Relaxed structures: Fm-3m Pd(111) on P63/mmc MoSe2(0001)

4 cells of Pd(111) on 3 of MoSe2(0001), with [1-10] along [1-100]; the film is strained by +4.0% and +4.0% in the plane and −3.5% along its normal. The learned potential PET-MAD placed the film on the substrate, for up to three pairs of terminations. DFT then relaxed up to 6 Å on each side of the interface, with the rest of the substrate held and the rest of the film rigid, and the same atoms of each slab alone.

The strained slab of Fm-3m Pd(111) alone (Pd24), relaxed in r2SCAN+rVV10:
24
Lattice="0 5.733 0 -4.9649 -2.8665 0 0 0 24" pbc="T T F"
Pd -4.329 -0.348 6.627
Pd -1.848 1.085 6.627
Pd -4.329 2.518 6.627
Pd -1.845 3.952 6.627
Pd -3.504 -1.783 8.791
Pd -1.023 -0.35 8.791
Pd -3.506 1.084 8.791
Pd -1.022 2.516 8.791
Pd -2.683 -0.355 10.927
Pd -0.198 1.078 10.928
Pd -2.679 2.512 10.928
Pd -0.198 3.945 10.928
Pd -4.335 -0.357 13.069
Pd -1.853 1.076 13.069
Pd -4.335 2.51 13.069
Pd -1.853 3.943 13.069
Pd -3.507 -1.791 15.208
Pd -1.025 -0.357 15.208
Pd -3.507 1.076 15.208
Pd -1.025 2.509 15.208
Pd -2.678 -0.355 17.373
Pd -0.196 1.078 17.373
Pd -2.678 2.512 17.373
Pd -0.196 3.945 17.373
